Relaxed structures from a DFT study of these cases:
- a Si vacancy with added H near the interface of HfO2/SiO2 on Si0.75Ge0.25(001) strained to Si
- a Si vacancy near the interface of HfO2/SiO2 on Si0.75Ge0.25(001) strained to Si

They can include metastable forms and reference structures, such as a clean host or a free molecule. Learned potentials proposed many of the starting structures, and made any amorphous part.

A periodic cell (Ge22H5Hf33O130Si99, net moment 1 μB), relaxed in r2SCAN:
289
Lattice="10.8885 0 0 0 10.8885 0 1.0626 -0.3853 38.1647" pbc="T T T"
O 2.855 2.764 0.075
O 8.327 8.125 0.127
Si 4.059 3.863 0.22
Si 9.487 9.267 0.2
Si 1.607 1.746 0.326
Si 2.012 7.057 0.291
Si 4.088 9.385 0.274
Si 7.217 6.974 0.403
Si 7.516 1.796 0.481
Si 9.157 3.565 0.481
Ge 2.846 0.054 1.535
Si 0.259 8.135 1.493
Si 8.528 0.047 1.631
Si 5.692 2.771 1.594
Si 3.081 5.504 1.635
Ge 5.603 8.177 1.628
Ge 8.316 5.38 1.731
Ge 0.081 2.75 1.763
Si 4.316 1.376 2.929
Ge 1.571 4.208 2.992
Si 9.825 6.783 2.951
Si 1.538 9.516 2.96
Ge 7.037 9.608 2.965
Si 6.927 4.076 3.127
Si 4.349 6.801 3.105
Si 9.782 1.284 3.17
Ge 2.953 2.735 4.347
Ge 8.421 8.151 4.337
Si 5.636 0.043 4.365
Si 8.36 2.701 4.421
Si 0.215 5.504 4.428
Si 2.926 8.196 4.363
Si 5.66 5.457 4.5
Si 0.278 10.834 4.459
Si 1.578 6.851 5.75
Si 4.303 9.555 5.749
Si 1.612 1.362 5.784
Si 7.004 1.353 5.76
Si 4.267 4.105 5.787
Si 9.745 4.089 5.766
Si 7.057 6.81 5.798
Si 9.766 9.505 5.763
Ge 8.397 -0.02 7.14
Si 0.234 2.728 7.129
Ge 5.627 2.71 7.132
Si 5.673 8.181 7.118
Si 2.984 0.042 7.156
Ge 2.909 5.487 7.169
Si 8.42 5.462 7.161
Ge 11.087 8.14 7.174
Si 9.803 1.353 8.509
Si 1.536 4.101 8.543
Ge 7.007 4.109 8.531
Si 4.322 6.855 8.524
Si 7.043 9.47 8.523
Ge 1.592 9.566 8.538
Si 4.314 1.367 8.578
Si 9.737 6.781 8.595
Si 5.72 -0.041 9.854
Si 11.103 0.006 9.94
Ge 8.403 2.671 9.893
Si 2.963 2.805 9.889
Si 5.632 5.492 9.905
Si 11.079 5.429 9.969
Si 8.382 8.144 9.961
Ge 2.978 8.198 9.978
Si 1.637 1.404 11.18
Si 7.079 1.232 11.262
Si 9.664 4.077 11.299
Si 4.239 4.235 11.278
Si 1.549 6.818 11.315
Si 6.983 6.777 11.302
Si 9.723 9.537 11.342
Si 4.41 9.599 11.305
H 6.128 2.148 11.946
Ge 11.067 2.648 12.539
Ge 3.205 0.299 12.597
Ge 8.14 5.26 12.739
Si 2.946 5.568 12.731
Ge 5.692 8.175 12.737
Si 11.108 8.187 12.694
Si 8.358 -0.057 12.81
Si 1.738 9.68 13.828
Ge 1.539 4.072 13.896
Si 9.665 6.77 14.01
Si 9.777 1.321 14.066
Si 4.235 6.947 14.199
Si 4.651 1.663 14.271
Si 6.594 3.735 14.305
Ge 7.024 9.487 14.349
Si 2.729 2.584 15.248
Si 10.812 5.158 15.205
Si 0.617 0.223 15.265
Si 8.589 2.879 15.338
Si 3.29 8.856 15.361
Si 5.749 5.675 15.476
Si 5.126 10.514 15.455
Si 8.21 7.738 15.591
O 1.721 1.365 15.673
O 9.647 4.09 15.731
O 7.079 6.575 15.797
H 0.65 5.757 16.342
O 3.023 3.399 16.618
O 8.188 2.107 16.727
O 11.225 10.309 16.675
O 2.487 8.7 16.819
H 5.461 -0.137 16.89
O 5.047 5.479 16.94
O 8.833 8.005 17.096
Si 1.265 9.392 17.661
O 6.46 3.573 17.981
Si 7.832 2.721 18.181
Si 2.572 3.394 18.166
O 10.023 5.908 18.188
O 1.045 3.974 18.284
Si 5.293 4.655 18.301
Si 9.755 7.497 18.341
O 11.175 8.274 18.307
O 2.661 1.891 18.731
O 9.197 3.48 18.672
Si 10.478 4.492 18.844
O 3.823 4.197 18.855
O 1.923 10.26 18.86
O 7.377 1.563 19.19
O 5.959 5.55 19.474
Si 2.048 0.758 19.692
O 8.992 7.759 19.781
O 11.443 1.294 20.068
O 6.644 10.089 20.157
Si 7.509 0.563 20.436
O 10.706 4.738 20.412
O 9.111 0.278 20.581
O 2.916 0.577 21.04
Si 6.376 5.181 20.994
Si 10.37 1.039 21.223
O 7.815 4.521 21.275
Si 9.183 7.994 21.379
Hf 5.983 8.808 21.483
O 5.271 4.15 21.618
O 6.369 6.662 21.681
O 10.357 8.952 21.741
O 7.079 1.203 21.846
O 3.24 5.756 21.83
Hf 9.699 4.462 22.018
O 4.133 8.231 22.047
O 10.012 2.416 22.078
O 9.303 6.584 22.236
O 7.845 8.577 22.213
O 2.836 3.139 22.339
O 1.535 7.692 22.317
Si 3.873 4.363 22.364
O 11.013 0.275 22.503
Si 3 7.183 22.536
O 5.371 10.282 22.75
Hf 3.138 1.03 22.954
O 11.282 4.817 23.322
Hf 0.676 9.23 23.287
Hf 7.572 6.643 23.5
O 2.566 9.954 23.454
Hf 6.564 0.844 23.723
O 4.889 1.958 23.759
O 1.575 1.804 23.898
O 3.823 4.601 24.02
O 6.46 5.013 23.984
Hf 10.42 1.532 24.128
O 8.848 4.869 24.123
O 8.396 1.983 24.187
O 3.333 7.207 24.212
O 5.867 7.618 24.206
Hf 1.832 3.821 24.343
Hf 4.421 9.192 24.295
O 11.452 7.824 24.826
Hf 10.42 6.031 24.907
O 10.62 10.592 24.9
O 8.721 7.454 24.956
Hf 5.029 5.922 25.148
O 6.207 10.138 25.066
O 3.704 0.329 25.224
Hf 7.49 3.607 25.179
O 10.987 3.067 25.425
O 1.368 5.474 25.641
O 6.567 1.666 25.724
Hf 4.53 2.194 25.893
O 2.703 3.003 26.066
O 5.575 4.008 26.091
Hf 2.145 7.311 26.176
O 3.704 8.766 26.199
O 6.69 6.263 26.487
O 3.75 6.019 26.673
O 8.588 9.764 26.693
O 9.776 5.988 26.778
Hf 6.801 -0.256 26.932
O 1.442 0.766 27.011
Hf 8.285 7.581 26.951
O 1.267 9.11 27.034
Hf 10.508 10.411 26.955
O 7.985 3.75 27.071
Hf 3.006 10.466 27.07
O 9.912 1.444 27.197
Hf 0.926 2.706 27.323
O 4.68 0.876 27.519
O 6.484 8.799 27.722
Hf 6.497 4.906 28.055
O 1.934 6.896 28.237
O 9.959 7.937 28.188
O 7.257 1.122 28.361
O 10.378 3.905 28.366
Hf 8.865 2.486 28.541
O 2.23 3.781 28.482
O 4.894 3.651 28.609
Hf 3.364 5.462 28.654
O 8.008 6.164 28.714
Hf 9.941 5.845 28.917
O 5.212 6.373 29.012
O 2.756 9.711 29.031
O 10.608 10.325 29.038
Hf 0.821 8.502 29.142
Hf 5.588 1.871 29.366
O 0.915 1.856 29.508
O 7.287 3.461 29.566
Hf 5.756 8.311 29.553
O 5.401 10.466 29.818
O 3.72 1.494 30.058
O 11.057 6.925 30.277
O 9.269 1.873 30.435
Hf 2.348 2.956 30.361
O 2.899 5.098 30.542
O 7.373 8.186 30.529
Hf 10.89 0.479 30.747
Hf 3.599 10.348 30.68
O 9.526 4.657 30.896
O 4.391 8.454 31.048
O 0.906 9.35 31.05
O 5.84 2.494 31.397
Hf 7.918 3.232 31.555
O 1.937 0.844 31.761
O 1.043 3.676 31.809
Si 10.565 4.491 32.113
Si 7.699 8.391 32.098
O 3.489 3.365 32.233
O 7.063 4.919 32.227
Hf 11.153 7.855 32.302
O 9.869 0.081 32.435
O 2.381 7.198 32.419
O 9.16 7.831 32.367
O 7.449 9.94 32.463
Hf 2.501 5.17 32.617
Si 4.822 2.587 32.672
O 7.792 1.693 32.787
O 11.222 5.799 32.783
O 6.487 7.579 32.915
O 3.202 9.823 32.858
O 4.254 1.101 33.04
Si 8.394 0.232 33.076
Si 2.739 0.461 33.148
O 4.713 5.929 33.097
Hf 4.042 7.936 33.119
O 9.743 3.57 33.21
Si 6.362 5.925 33.245
O 5.435 3.305 34.002
O 11.191 8.708 34.091
O 1.916 0.766 34.466
O 2.428 5.173 34.578
O 8.249 0.045 34.699
O 7.175 5.824 34.657
Si 9.968 3.417 34.872
O 3.403 7.589 34.974
O 11.497 2.87 35.206
O 8.778 2.487 35.411
O 9.629 4.897 35.412
O 9.251 7.454 35.395
O 3.479 2.531 35.478
Si 5.107 2.784 35.529
Si 10.75 8.121 35.52
Si 1.948 1.95 35.584
Si 8.481 6.044 35.612
Si 2.428 6.425 35.599
Si 7.795 1.22 35.709
O 6.183 1.549 35.667
O 11.809 6.954 35.881
O 5.445 3.783 36.776
O 10.813 9.198 36.767
O 1.857 1.261 37.047
O 2.844 5.851 37.066
O 7.87 5.967 37.114
O 8.125 0.749 37.21
H 5.806 9.569 37.232
H 10.72 3.621 37.331
O 4.036 7.901 37.963

A periodic cell (Ge22H5Hf33O130Si99, charge -1), relaxed in r2SCAN:
289
Lattice="10.8885 0 0 0 10.8885 0 1.0626 -0.3853 38.1647" pbc="T T T"
O 2.843 2.769 0.055
O 8.312 8.141 0.104
Si 4.048 3.867 0.22
Si 9.475 9.279 0.197
Si 1.596 1.755 0.328
Si 2 7.068 0.295
Si 4.069 9.396 0.279
Si 7.206 6.99 0.4
Si 7.5 1.812 0.487
Si 9.142 3.581 0.483
Ge 2.829 0.064 1.543
Si 0.243 8.148 1.495
Si 8.512 0.06 1.63
Si 5.674 2.782 1.606
Si 3.072 5.512 1.632
Ge 5.59 8.19 1.628
Ge 8.304 5.4 1.732
Ge 0.069 2.765 1.761
Si 4.293 1.386 2.942
Ge 1.562 4.221 2.995
Si 9.809 6.803 2.962
Si 1.517 9.53 2.969
Ge 7.018 9.628 2.968
Si 6.913 4.101 3.131
Si 4.337 6.811 3.105
Si 9.762 1.303 3.168
Ge 8.404 8.178 4.347
Si 5.614 0.052 4.378
Ge 2.929 2.745 4.364
Si 8.345 2.724 4.425
Si 0.208 5.521 4.431
Si 2.91 8.202 4.364
Si 0.25 -0.036 4.464
Si 5.651 5.482 4.514
Si 1.571 1.375 5.802
Si 6.979 1.379 5.759
Si 4.26 4.115 5.789
Si 9.74 4.111 5.77
Si 7.043 6.85 5.816
Si 1.568 6.864 5.763
Si 4.279 9.548 5.761
Si 9.742 9.532 5.783
Si 2.943 0.033 7.147
Ge 8.359 0.016 7.154
Ge 5.616 2.73 7.152
Si 11.086 2.746 7.167
Ge 2.906 5.488 7.174
Si 8.431 5.508 7.151
Si 5.654 8.204 7.168
Ge 11.071 8.161 7.184
Si 4.266 1.353 8.547
Ge 7.028 4.163 8.503
Si 9.724 1.392 8.556
Si 1.539 4.111 8.558
Si 4.319 6.825 8.558
Si 9.728 6.82 8.62
Si 7.002 9.547 8.567
Ge 1.56 9.578 8.57
Si 5.682 0.067 9.919
Si 2.973 2.791 9.886
Si 5.655 5.46 9.944
Si 11.035 0.033 9.951
Ge 8.318 2.738 9.968
Si 11.099 5.452 9.973
Ge 2.971 8.18 9.981
Si 8.348 8.206 9.965
Si 1.585 1.415 11.165
Si 4.54 3.894 11.3
Si 9.687 4.137 11.312
Si 7.004 6.819 11.313
Si 4.396 9.576 11.293
Si 6.72 1.617 11.367
Si 1.614 6.765 11.354
Si 9.622 9.626 11.378
Ge 3.013 0.126 12.543
Ge 11.049 2.664 12.558
Si 3.132 5.38 12.677
Si 11.087 8.208 12.707
Si 8.157 0.172 12.808
Ge 8.307 5.453 12.765
Ge 5.68 8.182 12.76
H 5.39 2.114 13.847
Ge 1.595 4.065 13.879
Si 1.656 9.611 13.879
Si 9.705 1.378 14.086
Si 6.914 4.016 14.103
Si 9.747 6.864 14.092
Si 4.278 6.821 14.187
Si 4.256 1.213 14.267
Ge 7.004 9.563 14.355
Si 10.971 5.248 15.24
Si 0.494 0.18 15.291
Si 2.591 2.477 15.278
Si 8.7 3.111 15.325
Si 3.213 8.652 15.348
Si 5.962 5.718 15.441
Si 4.993 10.266 15.518
Si 8.262 7.88 15.634
O 1.455 1.412 15.794
O 9.914 4.125 15.862
O 7.034 6.862 15.944
H 0.872 5.865 16.331
O 3.027 3.312 16.606
O 8.164 2.302 16.664
O 11.156 10.212 16.688
O 2.399 8.549 16.816
O 5.203 5.349 16.861
H 5.234 10.598 16.953
O 8.908 8.126 17.144
Si 1.252 9.345 17.659
Si 2.584 3.414 18.147
Si 7.868 2.725 18.181
O 6.444 3.494 18.225
O 10.029 5.942 18.176
O 1.061 4 18.276
Si 5.32 4.654 18.29
Si 9.773 7.53 18.377
O 11.196 8.295 18.457
O 9.215 3.496 18.711
O 2.687 1.946 18.801
O 3.814 4.27 18.803
Si 10.492 4.52 18.814
O 1.992 10.284 18.766
O 7.553 1.434 19.087
O 5.938 5.612 19.458
Si 2.059 0.747 19.652
O 8.98 7.74 19.818
O 11.429 1.226 20.021
O 6.667 10.055 20.141
Si 7.54 0.528 20.402
O 10.72 4.774 20.395
O 9.116 0.207 20.681
O 2.9 0.538 21.021
Si 6.376 5.182 20.956
Si 10.398 1.005 21.215
O 7.819 4.528 21.253
Si 9.182 7.98 21.405
Hf 5.995 8.774 21.45
O 5.275 4.144 21.585
O 6.369 6.643 21.691
O 7.038 1.224 21.77
O 3.238 5.741 21.825
O 10.345 8.942 21.791
Hf 9.708 4.45 21.977
O 10.045 2.399 22.052
O 4.147 8.212 22.064
O 7.836 8.554 22.232
O 2.837 3.125 22.311
Si 3.878 4.345 22.338
O 9.315 6.568 22.261
O 1.545 7.685 22.314
O 11.088 0.274 22.493
Si 3.006 7.166 22.535
O 5.399 10.249 22.721
Hf 3.125 1.013 22.918
O 11.281 4.797 23.309
Hf 0.695 9.222 23.293
Hf 7.568 6.61 23.496
O 2.591 9.939 23.453
Hf 6.57 0.837 23.659
O 4.883 1.928 23.722
O 1.595 1.804 23.904
O 3.835 4.571 24.002
O 6.459 4.977 23.984
Hf 10.436 1.529 24.104
O 8.405 1.962 24.148
O 8.85 4.846 24.12
O 3.336 7.179 24.211
O 5.87 7.586 24.222
Hf 1.839 3.815 24.329
Hf 4.442 9.171 24.276
O 11.456 7.815 24.826
Hf 10.421 6.019 24.886
O 8.72 7.436 24.949
O 10.629 10.591 24.888
O 6.219 10.133 25.034
Hf 5.028 5.895 25.144
O 3.713 0.315 25.224
Hf 7.498 3.583 25.168
O 10.991 3.053 25.416
O 1.369 5.463 25.626
O 6.571 1.655 25.682
Hf 4.53 2.176 25.857
O 2.71 2.998 26.059
O 5.58 3.987 26.098
Hf 2.151 7.3 26.167
O 3.709 8.753 26.185
O 6.692 6.252 26.485
O 3.75 6.001 26.668
O 8.6 9.753 26.675
O 9.783 5.979 26.765
Hf 6.818 -0.257 26.894
Hf 8.291 7.567 26.937
Hf 10.519 10.404 26.942
O 1.452 0.758 27.007
O 1.277 9.104 27.026
O 7.989 3.737 27.062
Hf 3.019 10.457 27.058
O 9.919 1.434 27.19
Hf 0.935 2.698 27.31
O 4.686 0.885 27.506
O 6.482 8.81 27.706
Hf 6.503 4.898 28.049
O 1.94 6.888 28.229
O 9.967 7.929 28.175
O 7.258 1.119 28.335
O 10.384 3.896 28.354
Hf 8.871 2.477 28.53
O 2.231 3.778 28.476
O 4.894 3.666 28.628
Hf 3.376 5.455 28.652
O 8.018 6.153 28.706
Hf 9.951 5.837 28.903
O 5.218 6.381 29.003
O 2.768 9.703 29.024
O 10.613 10.318 29.028
Hf 0.828 8.495 29.132
Hf 5.59 1.864 29.353
O 0.917 1.851 29.502
Hf 5.756 8.32 29.538
O 7.293 3.449 29.556
O 5.404 10.477 29.817
O 3.719 1.493 30.046
O 11.062 6.919 30.267
O 9.27 1.862 30.425
Hf 2.349 2.955 30.353
O 2.893 5.098 30.537
O 7.375 8.195 30.513
Hf 10.892 0.473 30.737
Hf 3.6 10.351 30.675
O 9.531 4.648 30.885
O 4.398 8.458 31.041
O 0.909 9.344 31.04
O 5.842 2.488 31.388
Hf 7.92 3.226 31.546
O 1.939 0.838 31.752
O 1.045 3.668 31.806
Si 10.566 4.485 32.106
Si 7.703 8.388 32.083
O 3.493 3.363 32.222
O 7.063 4.913 32.215
O 9.162 7.823 32.346
Hf 11.156 7.851 32.295
O 9.872 0.078 32.429
O 2.383 7.195 32.409
O 7.455 9.934 32.461
Hf 2.503 5.166 32.614
Si 4.824 2.584 32.664
O 7.795 1.686 32.775
O 11.224 5.795 32.773
O 6.491 7.573 32.897
O 3.201 9.82 32.852
O 4.253 1.097 33.028
Si 8.399 0.229 33.074
Si 2.738 0.459 33.142
O 4.715 5.927 33.087
Hf 4.044 7.934 33.111
O 9.74 3.571 33.202
Si 6.365 5.921 33.234
O 5.433 3.305 33.993
O 11.184 8.711 34.079
O 1.913 0.766 34.457
O 2.43 5.178 34.573
O 7.176 5.823 34.645
O 8.249 0.048 34.695
Si 9.964 3.42 34.867
O 3.404 7.59 34.963
O 11.494 2.871 35.192
O 8.769 2.492 35.396
O 9.625 4.902 35.401
O 9.248 7.457 35.377
O 3.475 2.532 35.46
Si 5.102 2.785 35.525
Si 10.745 8.128 35.514
Si 1.943 1.95 35.579
Si 8.478 6.049 35.608
Si 2.427 6.43 35.597
Si 7.79 1.224 35.707
O 6.177 1.548 35.65
O 11.806 6.96 35.862
O 5.44 3.783 36.769
O 10.809 9.204 36.757
O 1.851 1.263 37.039
O 2.836 5.861 37.063
O 7.865 5.976 37.106
O 8.116 0.766 37.208
H 5.782 9.584 37.234
H 10.695 3.626 37.324
O 4.019 7.913 37.957

A periodic cell (Ge22H5Hf33O130Si99, charge -3, net moment 2 μB), relaxed in r2SCAN:
289
Lattice="10.8885 0 0 0 10.8885 0 1.0626 -0.3853 38.1647" pbc="T T T"
O 2.842 2.775 0.069
O 8.311 8.142 0.117
Si 4.048 3.873 0.232
Si 9.476 9.279 0.207
Si 1.598 1.757 0.342
Si 2.001 7.068 0.302
Si 4.072 9.398 0.294
Si 7.205 6.99 0.414
Si 7.501 1.808 0.496
Si 9.142 3.578 0.496
Si 0.244 8.147 1.504
Ge 2.831 0.066 1.555
Si 8.514 0.058 1.643
Si 5.675 2.782 1.608
Si 3.07 5.515 1.646
Ge 5.591 8.19 1.643
Ge 8.305 5.399 1.743
Ge 0.07 2.764 1.775
Si 4.298 1.389 2.95
Ge 1.562 4.22 3.011
Si 9.811 6.801 2.973
Si 1.519 9.529 2.979
Ge 7.022 9.624 2.984
Si 6.912 4.095 3.136
Si 4.335 6.811 3.12
Si 9.765 1.3 3.182
Si 5.616 0.056 4.387
Ge 2.936 2.745 4.374
Si 8.34 2.72 4.433
Si 0.205 5.519 4.447
Si 2.911 8.206 4.379
Ge 8.406 8.171 4.363
Si 0.257 -0.037 4.478
Si 5.65 5.473 4.52
Si 1.582 1.376 5.814
Si 6.98 1.378 5.775
Si 4.261 4.114 5.806
Si 9.728 4.106 5.78
Si 7.039 6.835 5.825
Si 1.569 6.862 5.775
Si 9.744 9.531 5.794
Si 4.282 9.559 5.772
Si 2.961 0.05 7.174
Ge 8.363 0.012 7.166
Ge 5.615 2.728 7.169
Si 11.085 2.744 7.163
Ge 2.905 5.49 7.187
Si 8.41 5.486 7.176
Si 5.653 8.2 7.16
Ge 11.071 8.158 7.194
Si 4.284 1.367 8.596
Si 9.734 1.396 8.56
Si 1.532 4.101 8.557
Ge 7.009 4.144 8.553
Si 4.328 6.832 8.562
Si 9.721 6.809 8.621
Si 6.997 9.533 8.566
Ge 1.569 9.58 8.571
Si 11.044 0.028 9.949
Si 5.727 0.062 9.937
Si 2.977 2.833 9.906
Ge 8.312 2.692 9.988
Si 11.092 5.448 9.97
Si 5.609 5.452 9.965
Ge 2.97 8.183 9.983
Si 8.348 8.193 9.965
Si 1.592 1.424 11.152
Si 9.679 4.122 11.3
Si 6.991 6.806 11.304
Si 4.408 9.579 11.286
Si 6.79 1.53 11.442
Si 4.47 3.957 11.376
Si 1.578 6.792 11.355
Si 9.651 9.593 11.38
Ge 3.029 0.142 12.53
Ge 11.047 2.659 12.551
Si 3.068 5.446 12.643
Si 11.085 8.204 12.703
Si 8.224 0.098 12.774
Ge 8.295 5.435 12.753
Ge 5.68 8.174 12.757
H 5.405 2.161 13.852
Ge 1.589 4.073 13.861
Si 1.67 9.618 13.859
Si 9.709 1.358 14.074
Si 6.906 3.995 14.095
Si 9.737 6.849 14.084
Si 4.273 1.238 14.248
Si 4.264 6.82 14.177
Ge 7.022 9.55 14.342
Si 10.956 5.226 15.229
Si 0.506 0.185 15.269
Si 2.595 2.483 15.252
Si 8.69 3.086 15.312
Si 3.231 8.663 15.326
Si 5.949 5.701 15.422
Si 5.01 10.282 15.49
Si 8.249 7.861 15.625
O 1.464 1.416 15.785
O 9.904 4.1 15.857
O 7.018 6.845 15.94
H 0.849 5.85 16.323
O 3.014 3.338 16.578
O 8.158 2.275 16.657
O 11.158 10.207 16.664
O 5.193 5.331 16.848
O 2.41 8.55 16.795
H 5.258 10.609 16.927
O 8.893 8.109 17.14
Si 1.252 9.333 17.628
Si 2.578 3.411 18.12
Si 7.865 2.705 18.172
O 6.444 3.483 18.215
O 10.015 5.928 18.177
O 1.057 3.998 18.274
Si 5.317 4.64 18.278
Si 9.769 7.519 18.367
O 11.199 8.274 18.42
O 2.676 1.928 18.741
O 9.215 3.476 18.697
O 1.978 10.268 18.745
O 3.812 4.248 18.793
Si 10.484 4.507 18.812
O 7.549 1.421 19.088
O 5.928 5.601 19.447
Si 2.057 0.74 19.613
O 8.999 7.746 19.817
O 11.437 1.228 20.004
O 6.676 10.036 20.132
Si 7.555 0.503 20.398
O 10.706 4.755 20.392
O 9.139 0.181 20.648
Si 6.369 5.17 20.945
O 2.921 0.532 20.965
Si 10.409 0.99 21.201
O 7.806 4.498 21.223
Si 9.177 7.966 21.413
Hf 5.988 8.766 21.453
O 5.266 4.133 21.57
O 6.374 6.626 21.683
O 7.077 1.191 21.774
O 3.223 5.723 21.823
O 10.332 8.925 21.831
O 10.04 2.378 22.037
Hf 9.686 4.427 21.973
O 4.138 8.19 21.996
O 9.296 6.543 22.244
O 7.83 8.539 22.23
O 2.822 3.116 22.268
Si 3.87 4.327 22.325
O 1.55 7.687 22.312
O 11.115 0.265 22.472
Si 3.011 7.159 22.521
O 5.388 10.238 22.71
Hf 3.13 1.004 22.86
O 11.259 4.779 23.286
Hf 0.711 9.22 23.305
O 2.616 9.946 23.447
Hf 7.56 6.601 23.505
Hf 6.577 0.816 23.665
O 4.86 1.889 23.661
O 1.618 1.786 23.892
O 3.836 4.531 23.993
O 6.442 4.964 23.98
Hf 10.446 1.518 24.101
O 8.837 4.837 24.111
O 8.419 1.957 24.154
O 3.349 7.162 24.184
O 5.865 7.579 24.209
Hf 1.823 3.81 24.308
Hf 4.45 9.178 24.304
O 11.455 7.821 24.83
Hf 10.414 6.016 24.868
O 8.734 7.432 24.927
O 10.667 10.591 24.888
O 6.284 10.104 24.999
Hf 5.016 5.89 25.145
Hf 7.482 3.571 25.17
O 3.797 0.261 25.275
O 10.995 3.029 25.401
O 6.526 1.674 25.631
O 1.372 5.459 25.577
Hf 4.492 2.212 25.809
O 2.678 3.026 26.043
O 5.563 3.991 26.115
Hf 2.129 7.286 26.185
O 3.68 8.687 26.16
O 6.707 6.246 26.458
O 3.735 5.98 26.669
O 8.611 9.755 26.686
O 9.825 5.966 26.751
Hf 8.324 7.611 26.934
Hf 10.516 10.386 26.947
Hf 6.676 10.603 26.916
O 1.525 0.749 27.065
O 7.986 3.731 27.057
O 1.301 9.1 27.056
Hf 3.122 10.417 27.102
O 9.96 1.426 27.196
Hf 0.959 2.663 27.309
O 4.636 1.139 27.538
O 6.669 8.691 27.744
Hf 6.525 4.944 28.046
O 1.914 6.857 28.236
O 10.004 7.921 28.164
O 7.241 1.133 28.312
O 10.388 3.876 28.359
Hf 8.863 2.455 28.508
O 2.247 3.758 28.488
O 4.901 3.786 28.699
Hf 3.401 5.445 28.664
O 8.057 6.137 28.709
Hf 9.988 5.827 28.875
O 5.215 6.437 28.988
O 10.615 10.312 29.039
Hf 0.841 8.497 29.143
O 2.769 9.687 29.084
Hf 5.58 1.923 29.309
O 0.915 1.85 29.54
O 7.297 3.453 29.547
Hf 5.767 8.363 29.5
O 5.411 10.505 29.77
O 3.74 1.519 30.093
O 11.055 6.922 30.283
O 9.252 1.848 30.418
Hf 2.347 2.957 30.366
O 2.871 5.113 30.548
O 7.354 8.191 30.535
Hf 10.885 0.47 30.742
Hf 3.631 10.375 30.694
O 9.536 4.633 30.904
O 4.438 8.499 31.077
O 0.881 9.347 31.064
O 5.846 2.519 31.396
Hf 7.916 3.23 31.528
O 1.941 0.837 31.771
O 1.05 3.67 31.835
Si 10.567 4.482 32.124
Si 7.688 8.4 32.094
O 3.494 3.381 32.241
O 7.079 4.927 32.226
Hf 11.14 7.85 32.294
O 9.87 0.095 32.45
O 2.384 7.207 32.413
O 9.15 7.841 32.369
O 7.446 9.951 32.467
Hf 2.498 5.177 32.615
Si 4.83 2.601 32.667
O 7.793 1.705 32.788
O 11.22 5.797 32.789
O 6.492 7.586 32.933
O 3.211 9.831 32.882
O 4.258 1.115 33.043
Si 8.393 0.245 33.077
O 4.721 5.932 33.093
Hf 4.051 7.943 33.103
Si 2.744 0.468 33.155
O 9.752 3.57 33.23
Si 6.37 5.928 33.242
O 5.435 3.315 34.007
O 11.184 8.71 34.089
O 1.92 0.776 34.473
O 2.434 5.186 34.582
O 8.24 0.056 34.702
O 7.178 5.821 34.66
Si 9.969 3.424 34.886
O 3.413 7.599 34.973
O 11.498 2.877 35.221
O 8.777 2.494 35.422
O 9.627 4.902 35.429
O 9.251 7.455 35.396
O 3.478 2.542 35.482
Si 5.104 2.798 35.534
Si 10.75 8.128 35.521
Si 1.949 1.957 35.595
Si 8.478 6.049 35.621
Si 2.438 6.44 35.6
Si 7.791 1.229 35.718
O 6.179 1.56 35.67
O 11.815 6.965 35.879
O 5.44 3.793 36.782
O 10.808 9.204 36.767
O 1.856 1.264 37.053
O 2.845 5.866 37.069
O 7.86 5.981 37.119
O 8.117 0.759 37.217
H 5.786 9.584 37.248
H 10.702 3.622 37.34
O 4.022 7.915 37.971
